Relaxed structures: amorphous Ti41Sc28Hf22Al9 oxide

A learned potential made each cell by melting and quenching, and DFT then relaxed it at 0 K.

A cell of the glass, with its volume free (Al3Hf8O62Sc9Ti14), relaxed in r2SCAN+rVV10:
96
Lattice="10.4559 0 0 0 10.4559 0 0 0 10.4559" pbc="T T T"
O 3.891 4.788 0.207
O 6.384 5.759 0.376
Hf 2.237 8.379 0.528
Ti 4.583 6.472 0.636
O 4.651 2.237 0.668
O 10.173 4.064 0.743
O 8.541 8.963 0.785
O 7.406 2.925 0.93
Sc 1.836 4.877 0.915
O 3.399 9.971 1.082
Ti 3.121 1.356 1.316
Sc 8.247 4.895 1.284
O 5.566 8.211 1.263
Al 0.111 2.372 1.353
O 6.206 0.283 1.464
O 1.89 2.721 1.564
O 2.902 6.585 1.628
O 10.044 0.658 1.719
Ti 6.071 2.157 1.966
O 0.88 8.206 2.203
Ti 9.42 8.401 2.233
O 8.706 6.758 2.398
Ti 4.881 9.536 2.383
O 5.275 3.807 2.497
O 4.309 1.148 2.966
O 1.495 4.909 3.055
O 1.878 0.575 3.157
O 10.113 2.703 3.173
O 3.572 8.458 3.172
O 8.058 4.47 3.261
Hf 2.056 6.904 3.514
O 6.877 1.884 3.681
O 8.966 9.466 3.654
Hf 10.337 0.608 3.764
O 4.04 5.983 3.949
O 5.884 9.354 3.932
Ti 4.733 4.325 4.064
Ti 0.627 3.868 4.283
Sc 8.503 6.179 4.322
Ti 3.066 1.162 4.364
O 0.197 6.708 4.517
Ti 8.01 3.049 4.607
Sc 4.774 7.787 4.734
Sc 7.203 0.1 4.858
O 8.914 1.331 5.003
O 1.476 2.3 4.967
O 3.856 2.938 5.068
O 6.207 4.226 5.068
O 6.659 6.926 5.081
O 9.489 4.434 5.319
O 2.737 7.472 5.382
O 0.564 9.728 5.435
O 3.342 10.127 5.385
O 1.55 4.776 5.811
O 5.81 0.927 6.178
Al 0.296 6.099 6.232
Ti 2.022 8.878 6.189
O 7.734 9.228 6.4
O 7.612 2.981 6.465
O 8.872 6.802 6.452
Sc 5.531 2.914 6.587
Ti 2.431 3.282 6.56
O 5.187 8.378 6.679
Ti 6.875 7.519 6.81
Hf 9.635 9.068 6.935
O 0.768 7.626 7.135
Sc 8.43 4.655 7.209
O 3.285 1.566 7.347
Hf 4.578 10.272 7.304
O 3.753 4.1 7.46
O 0.974 2.64 7.633
O 6.829 5.758 7.764
O 2.633 9.551 7.783
O 10.21 0.195 7.92
O 10.389 5.249 7.869
Hf 1.604 0.777 8.495
O 5.682 2.875 8.61
O 8.711 3.545 8.846
O 9.481 8.433 8.849
O 6.814 8.005 8.894
Ti 10.245 6.808 9.036
Ti 0.145 3.504 9.116
O 5.25 10.338 9.108
Hf 3.846 3.239 9.414
Al 7.134 6.381 9.398
O 7.873 0.421 9.545
Sc 7.342 2.285 9.457
O 1.831 4.087 9.531
O 2.772 1.555 9.896
O 8.792 6.059 9.9
O 3.8 7.518 9.917
O 0.112 1.826 9.974
O 1.204 9.73 9.991
Sc 9.695 10.288 10.121
O 1.033 6.737 10.294
Hf 6.585 9.481 10.283

A cell of the glass, with its volume free (Al3Hf8O67Sc11Ti15), relaxed in r2SCAN+rVV10:
104
Lattice="10.675 0 0 0 10.675 0 0 0 10.675" pbc="T T T"
O 6.431 6.028 0.002
Ti 7.307 4.287 0.11
O 9.223 4.613 0.129
Ti 8.736 8.679 0.051
O 8.624 10.583 0.107
Ti 2.22 0.511 0.216
O 6.159 1.057 0.217
O 1.918 2.534 0.168
Ti 10.668 3.356 0.418
O 3.394 5.079 0.395
Ti 8.283 1.622 0.6
O 2.491 9.207 0.552
O 0.731 0.414 1.079
O 10.403 8.564 1.143
O 5.512 9.28 1.342
O 3.67 0.719 1.379
O 7.262 3.195 1.531
O 7.914 8.321 1.602
Sc 6.159 7.269 1.694
O 9.682 2.376 1.838
Sc 2.761 3.293 1.797
O 0.886 4.416 1.784
Ti 2.733 6.206 1.781
Ti 5.666 1.554 2.023
O 4.059 7.388 2.032
O 4.701 3.099 2.056
O 7.583 0.956 2.365
Hf 3.765 9.514 2.353
O 1.296 6.975 2.582
O 6.629 5.659 2.795
Ti 0.082 8.444 2.899
Sc 0.301 0.892 3.007
O 3.148 4.985 3.027
O 1.877 2.17 3.132
O 1.682 9.649 3.217
O 5.26 0.312 3.335
Sc 7.483 9.818 3.321
O 9.004 4.785 3.399
Hf 8.334 2.877 3.547
Sc 5.145 4.448 3.592
Hf 0.281 5.346 3.576
O 9.678 7.091 3.637
O 9.606 9.769 3.634
Al 7.994 6.348 3.863
O 6.791 7.967 3.882
O 6.342 2.754 3.96
O 9.471 1.492 4.327
O 3.955 8.89 4.327
O 0.482 3.769 4.858
O 1.006 0.72 5.12
Hf 2.184 2.531 5.097
O 5.193 5.798 5.082
O 1.415 6.222 5.064
O 4.016 3.452 5.246
Hf 2.408 9.914 5.243
O 3.493 0.967 5.272
Sc 5.396 1.507 5.271
Sc 5.319 7.727 5.311
O 7.162 10.648 5.289
O 8.392 3.455 5.62
O 7.853 6.118 5.621
Sc 9.826 10.648 5.636
O 0.849 8.81 5.946
Ti 1.505 7.155 6.529
Sc 10.19 3.322 6.637
Ti 7.583 4.726 6.694
Sc 4.499 4.877 6.666
O 3.521 7.105 6.731
O 1.61 2.896 7.022
O 6.148 3.244 7.048
Ti 6.983 10.143 7.044
O 6.054 8.497 7.126
O 3.32 9.797 7.061
O 5.423 0.694 7.178
O 10.005 1.401 7.177
O 8.798 9.726 7.202
O 0.384 6.215 7.535
O 6.12 5.63 7.766
O 8.973 4.613 7.864
Al 3.843 0.43 8.157
Ti 3.737 8.314 8.208
O 7.455 0.769 8.419
O 3.458 4.671 8.428
Ti 6.133 2.268 8.592
O 2.047 8.137 8.647
O 4.224 2.098 8.744
Hf 9.452 0.366 8.774
Sc 6.768 7.252 8.782
Hf 2.326 2.981 8.851
O 2.166 0.792 8.979
Hf 10.183 5.749 9.223
O 4.471 9.917 9.319
O 0.642 4.056 9.373
O 4.701 7.206 9.362
O 10.382 9.333 9.426
O 8.712 7.137 9.56
O 7.691 2.784 9.735
Ti 4.607 5.345 9.748
O 7.026 8.997 9.75
O 5.637 3.822 9.845
O 9.915 1.923 10.075
Ti 1.086 8.42 10.281
O 0.887 6.656 10.457
Al 5.799 10.039 10.459

A cell of the glass, with its volume free (Al4Hf7O65Sc10Ti15), relaxed in r2SCAN+rVV10:
101
Lattice="10.5934 0 0 0 10.5934 0 0 0 10.5934" pbc="T T T"
O 2.524 0.708 0.195
O 1.27 2.782 0.3
O 6.053 8.323 0.368
O 1.588 6.862 0.494
Ti 3.129 2.659 0.658
O 7.961 3.566 0.829
O 6.816 5.971 0.776
O 9.328 1.293 0.962
O 4.859 3.644 1.054
Ti 1.28 5.065 1.12
O 6.307 1.17 1.391
O 9.88 6.922 1.376
O 4.293 9.937 1.436
O 0.487 9.643 1.542
Al 7.762 1.988 1.61
O 4.3 6.284 1.592
Al 5.874 7.219 1.841
O 10.287 4.242 1.911
Sc 8.451 5.514 1.854
O 8.636 9.697 1.915
O 2.546 3.986 2.083
Hf 2.374 10.386 2.061
O 3.475 1.693 2.29
Ti 0.636 7.776 2.45
Ti 4.354 4.705 2.475
Ti 9.817 0.414 2.686
Sc 5.259 0.504 2.862
O 1.206 5.96 2.927
O 7.365 7.049 2.884
O 2.343 8.465 2.887
O 0.934 1.022 2.988
O 8.556 1.884 3.194
O 5.107 8.19 3.203
O 5.765 4.825 3.627
Sc 8.052 8.772 3.646
Sc 2.157 2.465 3.745
Al 10.479 4.976 3.746
O 8.75 5.124 3.828
O 10.254 8.314 3.857
O 3.432 10.436 3.989
O 6.701 10.258 4.055
O 5.948 2.123 4.241
O 3.546 3.974 4.346
Ti 3.752 8.425 4.263
O 0.765 3.685 4.522
O 9.286 10.481 4.45
Sc 7.165 5.919 4.787
Hf 7.688 1.207 4.908
O 3.364 6.749 4.932
Ti 2.208 5.363 5.134
Ti 5.129 3.376 5.23
O 0.457 6.067 5.259
O 7.118 7.938 5.341
O 1.941 1.666 5.535
Ti 10.586 9.419 5.664
O 4.577 9.238 5.946
Sc 3.114 0.212 6.081
O 6.404 4.271 6.117
O 1.774 9.101 6.076
O 8.675 2.394 6.304
Sc 0.374 2.67 6.344
O 4.558 1.989 6.522
O 8.305 5.904 6.469
O 9.748 8.212 6.543
Ti 6.336 9.094 6.458
O 7.346 0.125 6.69
O 2.423 4.608 6.67
Al 10.004 6.346 6.664
O 10.368 0.391 6.751
O 10.188 4.465 7.189
Hf 8.102 4.13 7.446
Hf 8.864 0.899 7.988
O 6.3 8.221 8.014
O 2.509 0.009 8.069
O 1.235 2.714 8.199
O 0.318 6.673 8.184
Sc 1.974 8.504 8.204
Ti 4.985 1.87 8.344
Sc 1.447 4.823 8.407
O 2.732 6.604 8.406
O 6.374 2.989 8.601
O 8.958 2.739 8.862
O 5.256 0.221 9.02
O 7.72 5.278 9.059
Ti 1.71 1.221 9.169
O 10.535 0.706 9.437
O 3.651 2.464 9.402
O 8.092 10.385 9.386
O 5.154 5.908 9.493
Hf 6.95 7.099 9.498
O 0.537 8.762 9.619
O 3.521 8.499 9.776
O 8.797 7.85 9.926
Ti 3.5 6.471 10.015
Ti 10.487 7.026 9.981
O 10.591 4.996 10.103
Sc 6.277 4.269 10.257
O 2.658 4.777 10.254
Ti 4.827 9.6 10.352
Hf 9.916 3.062 10.587
Hf 9.52 9.794 10.572

A cell of the glass, with its volume free (Al3Hf8O62Sc9Ti14), relaxed in r2SCAN+rVV10:
96
Lattice="10.3138 0 0 0 10.3138 0 0 0 10.3138" pbc="T T T"
O 1.806 8.317 0.048
Ti 8.54 1.148 0.066
O 8.657 5.075 0.117
Ti 5.836 10.2 0.429
O 7.304 3.076 0.626
Ti 4.476 5.456 0.828
O 9.788 7.671 0.918
O 6.719 8.649 0.907
O 2.023 0.755 1.033
O 5.152 1.576 0.958
Sc 1.333 2.721 1.009
Sc 7.916 7.018 0.999
Sc 0.702 9.582 1.227
Hf 1.268 6.535 1.258
O 9.689 2.203 1.363
O 7.614 0.732 1.693
Ti 8.958 4.149 1.695
O 0.552 4.589 1.701
O 4.591 9.556 1.842
Al 6.173 2.652 2.023
O 3.081 5.89 2.021
O 5.893 6.52 2.021
O 2.87 2.865 2.208
O 5.25 4.227 2.169
Hf 3.582 0.981 2.282
O 8.645 5.673 2.638
O 1.435 8.129 2.588
Hf 5.868 8.389 2.891
O 7.704 3.115 2.995
O 10.221 10.236 3.046
Ti 8.949 1.228 3.062
O 7.795 8.082 3.245
O 5.322 1.756 3.456
Sc 2.895 4.328 3.52
Al 5.634 5.483 3.538
O 2.717 0.025 3.861
O 9.872 2.746 3.992
Ti 1.215 9.014 4.148
O 5.102 7.101 4.339
O 7.82 0.735 4.414
Hf 8.56 6.785 4.515
O 4.509 4.582 4.648
O 7.034 5.142 4.624
O 2.294 2.75 4.711
O 5.408 9.593 4.656
Ti 8.32 3.618 4.767
O 1.618 5.234 4.805
Ti 6.088 1.002 4.942
O 0.047 7.62 4.898
O 2.462 8.036 5.211
O 9.441 4.982 5.357
Sc 2.739 1.068 5.614
O 0.818 10.27 5.589
O 6.95 2.725 5.723
Hf 0.743 3.459 5.677
Hf 4.348 8.275 5.863
O 4.581 1.972 6.127
Hf 1.34 6.571 6.242
O 7.825 7.606 6.235
Hf 5.447 4 6.285
O 9.259 2.609 6.396
O 6.447 0.436 6.879
O 3.708 10.003 6.953
O 1.443 1.9 7.056
O 6.268 5.664 7.174
Ti 0.412 0.324 7.262
O 1.368 4.613 7.305
O 8.891 0.096 7.378
Ti 7.923 1.801 7.361
O 3.154 7.071 7.364
Al 8.087 6.384 7.517
O 10.001 6.64 7.505
O 4.021 4.62 7.59
O 5.428 8.015 7.6
Sc 7.296 9.038 7.738
Ti 4.828 0.99 7.908
O 8.323 4.704 7.999
O 1.175 9.161 8.014
O 6.26 2.771 8.127
Ti 4.826 6.253 8.262
O 3.602 2.064 8.643
Ti 2.698 3.621 8.615
Sc 10.189 4.697 8.779
O 8.728 2.411 8.945
O 8.073 7.551 8.947
Sc 3.128 8.615 8.899
Sc 10.251 7.9 9.172
Ti 7.185 3.962 9.331
O 4.608 9.988 9.338
O 7.105 0.34 9.366
O 1.071 3.199 9.432
O 5.892 5.213 9.719
O 0.932 6.113 9.663
O 4.175 6.98 9.877
O 9.752 10.174 10.052
O 3.358 4.326 10.161

A cell of the glass, with its volume free (Al3Hf8O67Sc11Ti15), relaxed in r2SCAN+rVV10:
104
Lattice="10.7064 0 0 0 10.7064 0 0 0 10.7064" pbc="T T T"
O 9.355 0.801 0.134
Ti 1.368 5.534 0.122
O 5.451 3.603 0.157
O 0.767 2.565 0.319
O 2.159 7.116 0.301
Ti 4.666 1.896 0.46
O 7.423 5.546 0.644
O 4.662 6.349 0.723
Sc 8.942 9.649 0.743
Hf 6.444 7.395 0.769
O 4.578 0.008 0.946
Ti 9.651 2.501 0.874
O 2.436 4.705 1.423
Hf 1.154 8.579 1.535
O 3.114 1.86 1.565
Hf 9.29 5.899 1.674
O 8.309 7.731 1.833
O 1.548 10.635 1.772
Sc 6.544 4.027 1.907
O 8.101 2.699 1.973
O 10.342 4.122 2.018
O 0.259 6.853 2.048
O 5.703 2.108 2.098
Al 3.737 5.74 2.084
Sc 1.519 3.048 2.192
O 7.594 10.459 2.184
O 10.085 9.572 2.39
Ti 3.409 0.058 2.518
O 3.114 8.887 2.472
O 5.894 8.124 2.589
O 10.525 1.782 2.731
O 5.148 5.086 2.957
Ti 6.691 0.921 3.163
O 8.265 5.098 3.326
O 5.068 0.009 3.514
O 2.878 6.447 3.464
Sc 8.543 8.935 3.531
Sc 9.21 3.015 3.629
Sc 0.416 0.162 3.773
O 2.446 0.839 4.03
O 2.223 3.64 4.01
O 1.083 8.831 4.02
Al 2.689 8.097 4.068
Ti 5.574 8.812 4.195
O 7.927 1.517 4.545
O 7.052 9.77 4.743
O 6.115 3.435 4.772
Ti 5.499 5.13 4.833
O 8.979 7.676 4.993
O 3.888 9.03 5.009
Hf 2.075 5.378 5.154
Sc 8.832 5.727 5.183
O 5.879 7.201 5.174
O 9.716 10.06 5.186
Ti 2.199 2.211 5.288
O 0.157 6.082 5.294
O 0.451 1.83 5.405
O 9.259 3.769 5.469
O 4.008 5.106 5.771
O 2.194 7.375 5.767
Hf 0.148 8.166 5.769
Hf 8.106 0.096 6.234
O 6.991 5.324 6.192
Sc 7.348 3.137 6.32
O 1.569 3.889 6.453
Al 10.513 3.139 6.661
O 6.344 1.248 6.833
O 3.224 1.776 6.771
Hf 3.2 8.831 6.919
O 1.313 9.57 6.919
O 8.971 1.887 7.031
Ti 6.284 6.947 7.135
O 7.131 8.642 7.191
O 4.598 7.507 7.496
O 9.957 4.666 7.678
Ti 4.828 1.365 7.823
O 10.206 8.087 7.846
O 4.223 10.268 7.973
O 4.712 3.308 8.05
O 0.552 2.483 8.19
O 8.761 10.336 8.154
Sc 2.432 3.238 8.294
O 8.014 6.561 8.336
O 7.414 3.847 8.355
O 2.295 7.862 8.512
Ti 8.424 8.389 8.484
Ti 0.89 9.04 8.841
Hf 9.74 1.347 8.863
O 5.583 5.897 8.868
Ti 8.967 4.948 9.018
O 0.63 0.155 9.114
Ti 5.84 4.174 9.141
O 2.4 5.045 9.389
Sc 3.788 6.826 9.523
O 5.535 1.014 9.603
O 3.226 1.882 9.672
O 9.149 3.161 9.94
Ti 4.398 10.005 9.91
O 5.14 8.404 10.101
O 7.731 8.56 10.185
O 2.622 9.708 10.181
O 10.152 5.639 10.41
O 10.672 8.798 10.542
Sc 1.774 0.872 10.653

A cell of the glass, with its volume free (Al3Hf8O62Sc9Ti14), relaxed in r2SCAN+rVV10:
96
Lattice="10.2936 0 0 0 10.2936 0 0 0 10.2936" pbc="T T T"
Hf 7.394 0.109 0.03
Ti 4.085 2.002 0.176
Hf 1.184 4.641 0.501
O 2.3 6.47 0.622
O 2.925 3.464 0.659
O 4.103 8.722 0.872
O 7.781 2.249 1.068
Sc 8.731 6.038 1.079
O 9.188 0.057 1.231
O 0.929 1.438 1.167
O 6.928 7.106 1.245
O 5.178 3.113 1.305
O 9.647 4.122 1.335
Ti 3.812 6.977 1.34
O 3.827 0.97 1.809
O 6.722 9.783 1.808
O 9.778 7.628 1.969
O 4.72 5.549 2.249
Hf 9.421 1.828 2.292
Ti 3.8 3.936 2.378
Ti 2.085 0.966 2.522
Sc 6.748 3.351 2.522
O 1.858 4.533 2.522
O 1.822 9.508 2.602
Sc 4.963 9.775 2.583
Sc 8.404 9.027 2.798
O 7.54 5.28 2.922
Al 6.298 6.642 2.966
O 4.79 7.809 3.106
Ti 0.881 7.962 3.078
O 2.5 6.899 3.194
O 8.582 0.51 3.618
O 2.993 2.555 3.598
O 6.059 1.38 3.678
O 0.694 1.569 3.683
O 8.399 2.996 3.709
O 5.155 3.706 3.83
O 7.256 7.884 3.962
Ti 1.589 5.122 4.199
O 0.169 6.31 4.229
O 10.146 8.805 4.294
O 3.88 0.083 4.411
Ti 4.512 1.902 4.482
Sc 8.713 4.83 4.575
Ti 3.833 7.083 4.618
O 5.623 6.16 4.838
O 0.363 3.925 4.929
Sc 7.685 1.535 4.986
O 3.269 5.241 4.985
O 2.369 8.081 5.421
Ti 0.808 2.058 5.456
Al 5.163 4.486 5.504
O 7.009 4.122 5.83
O 4.841 8.38 5.818
O 8.392 6.285 5.975
Hf 10.015 7.61 5.956
Hf 6.76 7.678 5.96
Ti 3.314 9.565 6.001
O 1.96 0.686 6.091
O 9.542 1.51 6.089
O 4.811 2.654 6.085
O 8.36 8.83 6.371
O 7.056 0.725 6.693
O 1.611 3.087 6.927
O 0.736 6.135 7.052
O 4.7 5.095 7.166
O 4.134 0.252 7.458
Ti 7.382 4.975 7.509
O 0.359 8.636 7.527
Hf 9.026 0.09 7.571
O 9.079 4.225 7.644
Sc 5.848 1.855 7.808
Ti 0.64 4.392 7.777
O 6.68 6.718 7.815
Sc 2.399 1.492 7.973
O 3.165 8.094 8.289
O 0.501 0.787 8.526
O 6.598 3.62 8.484
O 3.992 2.854 8.708
Ti 4.097 4.801 8.755
O 2.273 5.151 8.787
Hf 1.36 7.314 8.791
O 8.116 1.487 8.88
Hf 4.291 9.383 9.245
O 8.901 9.408 9.342
O 0.408 3.404 9.355
O 6.239 8.749 9.422
Sc 8.516 3.37 9.63
O 2.941 0.65 9.744
O 5.546 0.955 9.723
O 7.705 5.44 9.741
Al 6.484 6.898 9.722
O 0.036 6.093 9.877
O 4.81 6.156 9.92
O 1.183 8.77 10.195
Ti 0.307 10.244 10.163
